Relaxed structures from a DFT study of Sn(NMe2)4 adsorbed on W(110), with half a layer of O in threefold hollows (2×1)

They can include metastable forms and reference structures, such as a clean host or a free molecule. Learned potentials proposed many of the starting structures, and made any amorphous part.

A slab (C8H24N4O8SnW64), relaxed in r2SCAN+rVV10 with the first 32 atoms held:
109
Lattice="10.9511 0 0 -3.6504 10.3248 0 0 0 32" pbc="T T F"
W 0.913 1.291 5
W 3.65 1.291 5
W 6.388 1.291 5
W 9.126 1.291 5
W 0 3.872 5
W 2.738 3.872 5
W 5.476 3.872 5
W 8.213 3.872 5
W -0.913 6.453 5
W 1.825 6.453 5
W 4.563 6.453 5
W 7.301 6.453 5
W -1.825 9.034 5
W 0.913 9.034 5
W 3.65 9.034 5
W 6.388 9.034 5
W 0 0 7.235
W 2.738 0 7.235
W 5.476 0 7.235
W 8.213 0 7.235
W -0.913 2.581 7.235
W 1.825 2.581 7.235
W 4.563 2.581 7.235
W 7.301 2.581 7.235
W -1.825 5.162 7.235
W 0.913 5.162 7.235
W 3.65 5.162 7.235
W 6.388 5.162 7.235
W -2.738 7.744 7.235
W 0 7.744 7.235
W 2.738 7.744 7.235
W 5.476 7.744 7.235
W 3.63 1.292 9.447
W 6.373 9.055 9.445
W 0.901 1.3 9.49
W 6.375 1.301 9.501
W 9.101 1.305 9.455
W -0.013 3.884 9.491
W 2.73 3.887 9.475
W 5.453 3.895 9.519
W 8.18 3.886 9.462
W -0.916 6.463 9.488
W 1.834 6.451 9.474
W 4.57 6.454 9.524
W 7.279 6.463 9.466
W -1.834 9.044 9.489
W 0.9 9.043 9.455
W 3.643 9.044 9.496
W 4.444 2.64 11.635
W 9.915 2.647 11.644
W 9.042 5.247 11.634
W 2.648 7.815 11.642
W 8.129 7.858 11.634
W 5.378 0.071 11.665
W 10.849 0.085 11.658
W 1.82 2.537 11.69
W 7.282 2.561 11.718
W 0.918 5.115 11.692
W 0.029 7.713 11.7
W 5.497 7.738 11.693
W -0.892 10.296 11.704
W 4.572 10.306 11.709
W 6.481 5.186 11.816
W 3.51 5.155 11.873
O 0.391 3.462 12.839
O 1.335 0.891 12.857
O 6.814 0.905 12.864
O 5.824 3.462 12.937
O -0.458 6.05 12.857
O -1.367 8.651 12.851
O 4.098 8.657 12.851
O 5.093 6.165 12.976
N 3.29 4.78 14.146
N 7.368 5.283 14.111
H 7.343 7.409 14.14
H 3.027 2.671 14.259
H 9.267 4.334 14.333
H -2.013 6.68 14.424
H 7.869 3.239 14.461
H 1.549 5.947 14.466
H 3.06 6.884 14.455
H 1.581 3.614 14.637
C 7.87 6.577 14.62
H 4.898 1.838 14.729
C 2.665 3.579 14.746
C 8.239 4.238 14.697
C 2.6 5.946 14.766
Sn 5.36 4.912 14.892
H 5.46 7.978 14.952
H 6.442 1.471 15.478
C 5.454 1.921 15.662
H 7.698 6.661 15.699
H 2.915 3.516 15.811
H 8.267 4.345 15.786
H 2.644 5.884 15.858
C 5.161 7.788 15.982
N 5.548 3.291 16.122
H 4.147 8.204 16.097
N 5.201 6.379 16.309
H 4.943 1.303 16.413
H 5.826 8.368 16.64
H 7.332 2.85 17.184
C 6.374 3.378 17.31
H 6.593 4.414 17.571
C 4.575 6.115 17.588
H 4.422 5.047 17.744
H 3.593 6.61 17.669
H 5.865 2.917 18.17
H 5.19 6.493 18.418

A slab (C8H24N4O8SnW64), relaxed in r2SCAN+rVV10 with the first 32 atoms held:
109
Lattice="10.9511 0 0 -3.6504 10.3248 0 0 0 32" pbc="T T F"
W 0.913 1.291 5
W 3.65 1.291 5
W 6.388 1.291 5
W 9.126 1.291 5
W 0 3.872 5
W 2.738 3.872 5
W 5.476 3.872 5
W 8.213 3.872 5
W -0.913 6.453 5
W 1.825 6.453 5
W 4.563 6.453 5
W 7.301 6.453 5
W -1.825 9.034 5
W 0.913 9.034 5
W 3.65 9.034 5
W 6.388 9.034 5
W 0 0 7.235
W 2.738 0 7.235
W 5.476 0 7.235
W 8.213 0 7.235
W -0.913 2.581 7.235
W 1.825 2.581 7.235
W 4.563 2.581 7.235
W 7.301 2.581 7.235
W -1.825 5.162 7.235
W 0.913 5.162 7.235
W 3.65 5.162 7.235
W 6.388 5.162 7.235
W -2.738 7.744 7.235
W 0 7.744 7.235
W 2.738 7.744 7.235
W 5.476 7.744 7.235
W 3.63 1.293 9.448
W 6.373 9.055 9.444
W 0.901 1.301 9.49
W 6.374 1.301 9.5
W 9.101 1.305 9.454
W -0.013 3.885 9.491
W 2.73 3.888 9.476
W 5.452 3.895 9.521
W 8.18 3.886 9.462
W -0.917 6.463 9.488
W 1.834 6.451 9.473
W 4.571 6.454 9.526
W 7.278 6.463 9.467
W -1.834 9.044 9.488
W 0.899 9.043 9.455
W 3.643 9.044 9.494
W 4.446 2.638 11.638
W 9.915 2.65 11.646
W 9.041 5.247 11.633
W 2.647 7.813 11.641
W 8.129 7.86 11.632
W 5.377 0.071 11.665
W 10.849 0.086 11.657
W 1.817 2.539 11.686
W 7.283 2.562 11.715
W 0.919 5.118 11.695
W 0.029 7.714 11.701
W 5.498 7.737 11.694
W -0.893 10.298 11.703
W 4.573 10.306 11.705
W 6.48 5.183 11.825
W 3.511 5.158 11.873
O 0.388 3.467 12.844
O 4.093 8.658 12.845
O 1.337 0.895 12.855
O 6.817 0.902 12.862
O 5.83 3.452 12.941
O -0.464 6.053 12.856
O -1.369 8.653 12.85
O 5.089 6.171 12.981
N 3.314 4.732 14.148
N 7.365 5.269 14.117
H 7.17 7.386 14.239
H 3.472 2.612 14.322
H 8.037 3.261 14.349
H -2.106 6.778 14.315
H 1.81 3.246 14.389
H 2.743 6.767 14.448
H 9.317 4.482 14.451
H 1.42 5.595 14.572
C 7.814 6.587 14.618
C 2.844 3.433 14.678
C 8.276 4.262 14.707
C 2.475 5.772 14.803
H 6.42 2.014 14.867
Sn 5.361 4.957 14.917
H 4.437 7.898 14.94
H 5.016 1.395 15.729
H 7.777 6.622 15.711
C 5.905 2.044 15.823
H 2.882 3.437 15.772
H 8.182 4.26 15.8
H 2.608 5.747 15.891
C 4.877 7.828 15.932
H 5.764 8.485 15.938
N 5.557 3.391 16.218
N 5.217 6.467 16.284
H 6.559 1.582 16.577
H 4.159 8.253 16.65
H 3.966 2.653 17.412
C 4.786 3.388 17.445
C 5.967 6.414 17.521
H 6.794 7.142 17.527
H 4.352 4.367 17.651
H 6.393 5.424 17.69
H 5.42 3.116 18.302
H 5.328 6.657 18.384

A slab (C8H24N4O8SnW64), relaxed in r2SCAN+rVV10 with the first 32 atoms held:
109
Lattice="10.9511 0 0 -3.6504 10.3248 0 0 0 32" pbc="T T F"
W 0.913 1.291 5
W 3.65 1.291 5
W 6.388 1.291 5
W 9.126 1.291 5
W 0 3.872 5
W 2.738 3.872 5
W 5.476 3.872 5
W 8.213 3.872 5
W -0.913 6.453 5
W 1.825 6.453 5
W 4.563 6.453 5
W 7.301 6.453 5
W -1.825 9.034 5
W 0.913 9.034 5
W 3.65 9.034 5
W 6.388 9.034 5
W 0 0 7.235
W 2.738 0 7.235
W 5.476 0 7.235
W 8.213 0 7.235
W -0.913 2.581 7.235
W 1.825 2.581 7.235
W 4.563 2.581 7.235
W 7.301 2.581 7.235
W -1.825 5.162 7.235
W 0.913 5.162 7.235
W 3.65 5.162 7.235
W 6.388 5.162 7.235
W -2.738 7.744 7.235
W 0 7.744 7.235
W 2.738 7.744 7.235
W 5.476 7.744 7.235
W 3.63 1.293 9.448
W 6.373 9.055 9.444
W 0.901 1.301 9.49
W 6.374 1.301 9.5
W 9.101 1.305 9.454
W -0.013 3.885 9.491
W 2.73 3.888 9.476
W 5.453 3.895 9.521
W 8.18 3.886 9.461
W -0.917 6.463 9.488
W 1.834 6.451 9.473
W 4.571 6.454 9.526
W 7.278 6.463 9.467
W -1.834 9.044 9.488
W 0.899 9.043 9.455
W 3.643 9.044 9.494
W 4.446 2.638 11.638
W 9.915 2.65 11.646
W 9.041 5.247 11.634
W 2.647 7.813 11.641
W 8.129 7.86 11.632
W 5.377 0.07 11.664
W 10.849 0.086 11.657
W 1.817 2.539 11.687
W 7.284 2.561 11.714
W 0.919 5.118 11.695
W 0.03 7.714 11.701
W 5.498 7.736 11.694
W -0.893 10.298 11.703
W 4.573 10.305 11.705
W 6.48 5.182 11.824
W 3.511 5.157 11.874
O 0.387 3.467 12.843
O 4.094 8.657 12.847
O 1.337 0.895 12.855
O 6.817 0.901 12.861
O 5.831 3.452 12.942
O -0.464 6.053 12.857
O -1.369 8.653 12.85
O 5.091 6.169 12.981
N 3.314 4.736 14.148
N 7.369 5.267 14.117
H 7.158 7.382 14.242
H 3.445 2.615 14.335
H 8.059 3.264 14.344
H -2.115 6.787 14.318
H 1.791 3.27 14.396
H 2.773 6.78 14.443
H 9.326 4.497 14.458
H 1.433 5.628 14.568
C 7.807 6.587 14.62
C 2.827 3.445 14.686
C 8.286 4.266 14.708
C 2.49 5.79 14.8
H 6.463 2.002 14.853
Sn 5.365 4.934 14.914
H 4.481 7.884 14.954
H 5.041 1.365 15.669
H 7.769 6.62 15.713
C 5.924 2.016 15.795
H 2.863 3.457 15.779
H 8.186 4.26 15.8
H 2.621 5.766 15.888
C 4.9 7.798 15.955
H 5.792 8.448 15.987
N 5.561 3.356 16.201
N 5.223 6.431 16.297
H 6.561 1.547 16.559
H 4.171 8.221 16.663
H 3.964 2.593 17.37
C 4.779 3.332 17.421
C 5.962 6.356 17.539
H 4.337 4.306 17.637
H 6.799 7.074 17.559
H 6.375 5.36 17.701
H 5.408 3.05 18.279
H 5.319 6.599 18.399

A slab (C8H24N4O8SnW64), relaxed in r2SCAN+rVV10 with the first 32 atoms held:
109
Lattice="10.9511 0 0 -3.6504 10.3248 0 0 0 32" pbc="T T F"
W 0.913 1.291 5
W 3.65 1.291 5
W 6.388 1.291 5
W 9.126 1.291 5
W 0 3.872 5
W 2.738 3.872 5
W 5.476 3.872 5
W 8.213 3.872 5
W -0.913 6.453 5
W 1.825 6.453 5
W 4.563 6.453 5
W 7.301 6.453 5
W -1.825 9.034 5
W 0.913 9.034 5
W 3.65 9.034 5
W 6.388 9.034 5
W 0 0 7.235
W 2.738 0 7.235
W 5.476 0 7.235
W 8.213 0 7.235
W -0.913 2.581 7.235
W 1.825 2.581 7.235
W 4.563 2.581 7.235
W 7.301 2.581 7.235
W -1.825 5.162 7.235
W 0.913 5.162 7.235
W 3.65 5.162 7.235
W 6.388 5.162 7.235
W -2.738 7.744 7.235
W 0 7.744 7.235
W 2.738 7.744 7.235
W 5.476 7.744 7.235
W 9.107 1.311 9.43
W 8.194 3.888 9.437
W 7.286 6.475 9.427
W 6.369 9.055 9.428
W 0.907 1.301 9.481
W 3.65 1.305 9.481
W 6.357 1.312 9.503
W -0.004 3.876 9.482
W 2.754 3.862 9.499
W 5.457 3.897 9.516
W -0.91 6.457 9.488
W 1.827 6.461 9.5
W 4.541 6.482 9.505
W -1.828 9.043 9.478
W 0.917 9.022 9.481
W 3.635 9.045 9.502
W 10.843 0.07 11.617
W 9.915 2.67 11.628
W 9.024 5.242 11.622
W 8.099 7.821 11.617
W 5.387 0.072 11.655
W 1.819 2.519 11.701
W 7.301 2.578 11.678
W 0.915 5.117 11.723
W 3.533 5.195 11.749
W 6.396 5.156 11.667
W -0.005 7.704 11.698
W 5.49 7.728 11.658
W -0.917 10.274 11.68
W 4.582 10.324 11.659
W 2.621 7.811 11.911
W 4.438 2.61 12.059
O 1.275 0.837 12.821
O 6.845 0.89 12.844
O 0.404 3.416 12.85
O -0.521 6.04 12.838
O -1.438 8.626 12.825
O 4.227 8.741 12.845
O 6.109 3.618 12.92
O 5.078 6.133 12.863
N 4.289 2.198 14.031
H 0.082 7.679 14.231
N 2.217 7.757 14.23
H 2.185 2.276 14.357
Sn 2.543 5.543 14.49
H 6.34 2.363 14.614
H 0.774 9.263 14.597
H 2.912 0.704 14.685
C 3.079 1.787 14.741
C 0.901 8.181 14.734
H 5.677 4.903 14.77
H 3.217 9.517 14.889
C 5.365 2.157 15.028
H 4.194 8.046 15.001
H -0.749 4.239 15.089
H -0.664 6.002 15.098
C 3.191 8.447 15.112
H 5.38 1.156 15.48
H 5.855 6.486 15.547
C -0.368 5.112 15.642
C 5.437 5.471 15.663
H 3.172 2.056 15.794
H 5.147 2.877 15.823
H 0.809 7.955 15.803
N 1.064 5.062 15.871
N 4.014 5.472 15.929
H 2.872 8.315 16.149
H 0.945 2.994 16.383
H 5.961 5.006 16.511
H -0.872 5.128 16.618
C 1.359 3.944 16.754
H 2.433 3.826 16.893
C 3.745 6.041 17.238
H 2.677 6.182 17.399
H 4.248 7.011 17.376
H 0.906 4.132 17.737
H 4.122 5.371 18.025

The free adsorbate (C8H24N4Sn), relaxed in r2SCAN+rVV10:
37
C8H24N4Sn
Sn 0.022 -0.072 -0.003
C 0.682 -3.002 0.159
N 0.218 -1.857 0.913
C -0.644 -2.214 2.019
H -0.141 -3.594 -0.273
H 1.26 -3.675 0.807
H 1.336 -2.679 -0.654
H -1.001 -1.318 2.53
H -0.096 -2.824 2.75
H -1.524 -2.801 1.706
C -0.583 2.547 1.349
N -0.135 1.191 1.587
C 0.847 1.111 2.65
H -1.333 2.571 0.556
H 0.233 3.234 1.067
H -1.049 2.956 2.255
H 0.399 1.43 3.601
H 1.194 0.084 2.772
H 1.727 1.753 2.476
C -2.749 -0.786 -0.907
N -1.573 -0.016 -1.255
C -1.891 1.186 -1.996
H -3.279 -1.101 -1.816
H -2.465 -1.689 -0.362
H -3.469 -0.226 -0.287
H -2.355 0.929 -2.959
H -0.987 1.76 -2.211
H -2.594 1.85 -1.467
C 2.824 0.801 -0.646
N 1.644 0.163 -1.191
C 1.524 0.321 -2.623
H 2.891 0.635 0.431
H 2.849 1.888 -0.823
H 3.73 0.377 -1.099
H 0.607 -0.149 -2.983
H 2.372 -0.159 -3.131
H 1.514 1.377 -2.941

A slab (C8H24N4O8SnW64), relaxed in rev-vdW-DF2 with the first 32 atoms held:
109
Lattice="10.9873 0 0 -3.6624 10.3589 0 0 0 32.1056" pbc="T T F"
W 0.916 1.295 5.017
W 3.662 1.295 5.017
W 6.409 1.295 5.017
W 9.156 1.295 5.017
W 0 3.885 5.017
W 2.747 3.885 5.017
W 5.494 3.885 5.017
W 8.24 3.885 5.017
W -0.916 6.474 5.017
W 1.831 6.474 5.017
W 4.578 6.474 5.017
W 7.325 6.474 5.017
W -1.831 9.064 5.017
W 0.916 9.064 5.017
W 3.662 9.064 5.017
W 6.409 9.064 5.017
W 0 0 7.259
W 2.747 0 7.259
W 5.494 0 7.259
W 8.24 0 7.259
W -0.916 2.59 7.259
W 1.831 2.59 7.259
W 4.578 2.59 7.259
W 7.325 2.59 7.259
W -1.831 5.179 7.259
W 0.916 5.179 7.259
W 3.662 5.179 7.259
W 6.409 5.179 7.259
W -2.747 7.77 7.259
W 0 7.77 7.259
W 2.747 7.77 7.259
W 5.494 7.77 7.259
W 0.903 1.306 9.519
W 3.64 1.298 9.476
W 6.394 1.305 9.529
W 9.13 1.31 9.482
W -0.014 3.897 9.518
W 2.739 3.903 9.505
W 8.205 3.9 9.49
W -0.92 6.485 9.514
W 1.84 6.473 9.502
W 7.3 6.486 9.497
W -1.841 9.074 9.517
W 0.902 9.074 9.483
W 3.655 9.074 9.523
W 6.394 9.087 9.473
W 5.471 3.911 9.552
W 4.584 6.473 9.557
W 5.389 0.077 11.702
W 10.88 0.093 11.696
W 1.816 2.551 11.719
W 7.301 2.574 11.746
W 4.454 2.652 11.676
W 9.944 2.664 11.681
W 0.917 5.138 11.726
W 9.07 5.275 11.662
W 0.025 7.744 11.733
W 2.653 7.844 11.679
W 5.512 7.767 11.727
W 8.153 7.893 11.669
W -0.902 10.336 11.736
W 4.582 10.345 11.738
W 3.516 5.176 11.921
W 6.494 5.203 11.871
O 1.343 0.901 12.902
O 6.84 0.909 12.908
O 0.388 3.481 12.887
O -0.465 6.077 12.899
O -1.371 8.684 12.896
O 4.109 8.692 12.892
O 5.849 3.461 12.974
O 5.094 6.2 13.017
N 3.284 4.79 14.212
N 7.362 5.293 14.191
H 7.173 7.421 14.309
H 3.425 2.661 14.396
H 8.039 3.273 14.39
H -2.13 6.802 14.372
H 1.759 3.316 14.471
H 9.324 4.506 14.508
H 2.727 6.844 14.483
H 1.387 5.675 14.622
C 7.82 6.613 14.688
C 2.804 3.495 14.757
C 8.277 4.277 14.768
H 6.402 2.055 14.944
C 2.45 5.848 14.856
Sn 5.347 5.004 15.03
H 4.424 7.959 15.039
H 4.973 1.431 15.791
H 7.798 6.65 15.79
C 5.878 2.069 15.905
H 2.845 3.508 15.858
H 8.188 4.258 15.869
H 2.581 5.836 15.952
C 4.881 7.896 16.033
H 5.786 8.542 16.016
N 5.55 3.415 16.337
N 5.199 6.531 16.407
H 6.527 1.575 16.657
H 4.177 8.349 16.76
H 3.91 2.682 17.493
C 4.758 3.396 17.556
C 5.967 6.479 17.639
H 6.827 7.184 17.62
H 4.349 4.388 17.792
H 6.363 5.472 17.828
H 5.381 3.073 18.415
H 5.34 6.767 18.508

A slab (C8H24N4O8SnW64), relaxed in vdW-DF2 with the first 32 atoms held:
109
Lattice="11.2424 0 0 -3.7475 10.5994 0 0 0 32.8512" pbc="T T F"
W 0.937 1.325 5.133
W 3.747 1.325 5.133
W 6.558 1.325 5.133
W 9.369 1.325 5.133
W 0 3.975 5.133
W 2.811 3.975 5.133
W 5.622 3.975 5.133
W 8.431 3.975 5.133
W -0.937 6.625 5.133
W 1.873 6.625 5.133
W 4.684 6.625 5.133
W 7.495 6.625 5.133
W -1.874 9.274 5.133
W 0.937 9.274 5.133
W 3.747 9.274 5.133
W 6.558 9.274 5.133
W 0 0 7.427
W 2.811 0 7.427
W 5.622 0 7.427
W 8.431 0 7.427
W -0.937 2.65 7.427
W 1.873 2.65 7.427
W 4.684 2.65 7.427
W 7.495 2.65 7.427
W -1.874 5.299 7.427
W 0.937 5.299 7.427
W 3.747 5.299 7.427
W 6.558 5.299 7.427
W -2.811 7.95 7.427
W 0 7.95 7.427
W 2.811 7.95 7.427
W 5.622 7.95 7.427
W 0.926 1.335 9.742
W 3.726 1.329 9.7
W 9.344 1.34 9.704
W -0.011 3.986 9.742
W 2.803 3.995 9.73
W 8.397 3.99 9.709
W -0.939 6.636 9.736
W 1.885 6.623 9.727
W 7.47 6.637 9.716
W -1.882 9.286 9.741
W 0.922 9.286 9.705
W 3.741 9.286 9.749
W 6.54 9.297 9.694
W 6.545 1.334 9.753
W 5.599 4.003 9.779
W 4.693 6.623 9.789
W 9.269 5.397 11.928
W 8.333 8.076 11.937
W 5.506 0.079 11.978
W 11.123 0.092 11.969
W 1.875 2.598 11.996
W 7.49 2.623 12.018
W 4.547 2.719 11.955
W 10.167 2.727 11.955
W 0.952 5.247 12.001
W 0.041 7.915 12.009
W 5.658 7.936 12.008
W 2.704 8.034 11.95
W -0.904 10.566 12.017
W 4.706 10.576 12.019
W 6.655 5.312 12.132
W 3.579 5.296 12.223
O 1.375 0.908 13.181
O 6.999 0.922 13.192
O 0.402 3.546 13.167
O 6 3.539 13.235
O -0.477 6.203 13.175
O -1.407 8.867 13.176
O 4.211 8.88 13.177
O 5.23 6.322 13.303
N 3.307 5.007 14.629
N 7.54 5.417 14.695
H -2.168 6.896 14.831
H 7.424 7.554 14.828
H 3.366 2.875 14.876
H 8.163 3.376 14.877
H 1.736 3.576 14.906
H 2.794 7.085 14.858
H 9.476 4.562 14.974
H 1.426 5.968 14.996
C 2.771 3.725 15.209
C 2.481 6.117 15.242
C 8.054 6.738 15.186
C 8.44 4.357 15.258
H 6.454 2.212 15.379
Sn 5.447 5.209 15.493
H 4.5 8.201 15.477
H 4.98 1.623 16.151
C 5.906 2.2 16.316
H 2.795 3.766 16.3
H 2.589 6.123 16.332
H 8.076 6.775 16.28
H 8.38 4.33 16.352
C 4.996 8.164 16.444
H 5.929 8.747 16.358
N 5.64 3.561 16.816
N 5.242 6.781 16.885
H 6.503 1.65 17.057
H 4.358 8.681 17.175
H 3.924 2.862 17.912
C 4.803 3.515 18.029
H 6.943 7.391 18.049
C 6.046 6.755 18.121
H 4.453 4.507 18.311
H 6.369 5.744 18.365
H 5.394 3.112 18.866
H 5.448 7.135 18.962

A slab (C8H24N4O8SnW64), relaxed in rev-vdW-DF2 with the first 32 atoms held:
109
Lattice="10.9873 0 0 -3.6624 10.3589 0 0 0 32.1056" pbc="T T F"
W 0.916 1.295 5.017
W 3.662 1.295 5.017
W 6.409 1.295 5.017
W 9.156 1.295 5.017
W 0 3.885 5.017
W 2.747 3.885 5.017
W 5.494 3.885 5.017
W 8.24 3.885 5.017
W -0.916 6.474 5.017
W 1.831 6.474 5.017
W 4.578 6.474 5.017
W 7.325 6.474 5.017
W -1.831 9.064 5.017
W 0.916 9.064 5.017
W 3.662 9.064 5.017
W 6.409 9.064 5.017
W 0 0 7.259
W 2.747 0 7.259
W 5.494 0 7.259
W 8.24 0 7.259
W -0.916 2.59 7.259
W 1.831 2.59 7.259
W 4.578 2.59 7.259
W 7.325 2.59 7.259
W -1.831 5.179 7.259
W 0.916 5.179 7.259
W 3.662 5.179 7.259
W 6.409 5.179 7.259
W -2.747 7.77 7.259
W 0 7.77 7.259
W 2.747 7.77 7.259
W 5.494 7.77 7.259
W 0.909 1.305 9.51
W 3.662 1.313 9.513
W 6.377 1.316 9.53
W 9.135 1.318 9.458
W -0.006 3.89 9.511
W 2.762 3.875 9.527
W 5.47 3.907 9.548
W 8.218 3.903 9.466
W -0.915 6.478 9.517
W 1.834 6.484 9.529
W 4.554 6.502 9.534
W 7.307 6.497 9.456
W -1.836 9.074 9.507
W 0.92 9.051 9.511
W 3.644 9.073 9.53
W 6.389 9.087 9.456
W 8.254 0.005 11.69
W 5.401 0.075 11.692
W 10.875 0.079 11.653
W 1.824 2.532 11.735
W 7.314 2.59 11.71
W 9.944 2.686 11.667
W 6.41 5.177 11.7
W 9.046 5.266 11.658
W -0.012 7.73 11.728
W 5.501 7.758 11.689
W 8.121 7.855 11.655
W -0.925 10.312 11.716
W 0.91 5.137 11.752
W 3.539 5.212 11.788
W 2.62 7.837 11.96
W 4.441 2.613 12.123
O 1.278 0.845 12.867
O 6.875 0.898 12.889
O 0.408 3.435 12.895
O -0.525 6.062 12.882
O 5.098 6.16 12.906
O -1.441 8.657 12.873
O 4.242 8.777 12.886
O 6.126 3.638 12.966
N 4.319 2.179 14.099
H 0.089 7.693 14.293
N 2.234 7.77 14.282
H 2.209 2.206 14.444
Sn 2.571 5.518 14.558
H 2.975 0.626 14.71
H 6.379 2.412 14.669
H 0.79 9.286 14.662
C 3.12 1.718 14.808
H 5.717 4.968 14.84
C 0.917 8.196 14.797
H 4.23 8.055 15.036
H 3.241 9.535 14.954
C 5.406 2.17 15.092
H -0.638 5.97 15.139
H -0.745 4.195 15.176
C 3.22 8.453 15.163
H 5.459 1.162 15.543
C -0.354 5.085 15.714
H 5.863 6.544 15.668
C 5.467 5.508 15.758
H 3.219 1.947 15.879
H 5.168 2.886 15.897
H 0.832 7.968 15.875
N 1.077 5.024 15.958
N 4.043 5.466 16.033
H 2.911 8.309 16.211
H 0.95 2.938 16.437
H 6.015 5.031 16.596
H -0.874 5.131 16.692
C 1.368 3.89 16.826
H 2.449 3.767 16.969
C 3.756 6.029 17.344
H 2.676 6.137 17.506
H 4.232 7.022 17.486
H 0.906 4.063 17.818
H 4.159 5.367 18.137

A slab (C8H24N4O8SnW64), relaxed in vdW-DF2 with the first 32 atoms held:
109
Lattice="11.2424 0 0 -3.7475 10.5994 0 0 0 32.8512" pbc="T T F"
W 0.937 1.325 5.133
W 3.747 1.325 5.133
W 6.558 1.325 5.133
W 9.369 1.325 5.133
W 0 3.975 5.133
W 2.811 3.975 5.133
W 5.622 3.975 5.133
W 8.431 3.975 5.133
W -0.937 6.625 5.133
W 1.873 6.625 5.133
W 4.684 6.625 5.133
W 7.495 6.625 5.133
W -1.874 9.274 5.133
W 0.937 9.274 5.133
W 3.747 9.274 5.133
W 6.558 9.274 5.133
W 0 0 7.427
W 2.811 0 7.427
W 5.622 0 7.427
W 8.431 0 7.427
W -0.937 2.65 7.427
W 1.873 2.65 7.427
W 4.684 2.65 7.427
W 7.495 2.65 7.427
W -1.874 5.299 7.427
W 0.937 5.299 7.427
W 3.747 5.299 7.427
W 6.558 5.299 7.427
W -2.811 7.95 7.427
W 0 7.95 7.427
W 2.811 7.95 7.427
W 5.622 7.95 7.427
W 0.932 1.335 9.736
W 3.749 1.341 9.733
W 9.348 1.35 9.68
W -0.007 3.981 9.732
W 8.409 3.994 9.685
W -0.937 6.63 9.738
W 7.477 6.65 9.676
W -1.878 9.284 9.729
W 0.946 9.256 9.733
W 6.539 9.3 9.676
W 6.525 1.35 9.753
W 2.834 3.961 9.754
W 5.601 3.999 9.775
W 1.882 6.633 9.751
W 4.661 6.656 9.763
W 3.734 9.284 9.757
W 11.123 0.087 11.93
W 10.164 2.748 11.938
W 9.243 5.388 11.929
W 8.304 8.04 11.925
W 8.462 0.001 11.966
W 5.513 0.072 11.955
W 1.893 2.581 12.017
W 7.495 2.646 11.985
W 0.94 5.243 12.012
W 6.575 5.288 11.975
W 0.008 7.894 12.002
W 5.649 7.937 11.964
W -0.928 10.54 11.993
W 3.598 5.326 12.069
W 2.66 7.999 12.274
W 4.512 2.641 12.482
O -1.456 8.837 13.15
O 1.315 0.847 13.156
O 7.03 0.911 13.165
O 0.427 3.508 13.164
O -0.537 6.178 13.159
O 5.233 6.307 13.181
O 4.344 8.974 13.166
O 6.278 3.719 13.257
N 4.395 2.247 14.492
H 0.158 7.704 14.724
N 2.3 7.94 14.666
H 2.273 2.163 14.827
H 6.472 2.468 15.018
Sn 2.826 5.609 15.035
H 0.732 9.332 15.109
H 3.133 0.674 15.228
C 3.197 1.77 15.237
C 0.943 8.262 15.22
H 5.998 5.155 15.254
H 3.203 9.799 15.274
H -0.385 5.729 15.396
H 4.283 8.402 15.384
C 5.52 2.25 15.476
C 3.259 8.734 15.519
H -0.373 4 15.761
H 5.574 1.26 15.946
H 6.148 6.775 15.961
C -0.102 4.997 16.145
C 5.796 5.745 16.142
H 3.271 2.091 16.278
H 5.314 2.988 16.259
H 0.903 8.015 16.287
N 1.325 5.101 16.495
N 4.372 5.682 16.508
H 2.981 8.607 16.569
H -0.703 5.178 17.048
H 6.397 5.338 16.969
H 1.319 3.083 17.233
C 1.661 4.091 17.516
H 2.733 4.054 17.699
C 4.133 6.37 17.79
H 4.554 7.388 17.803
H 3.068 6.436 18.009
H 1.157 4.348 18.459
H 4.618 5.811 18.604
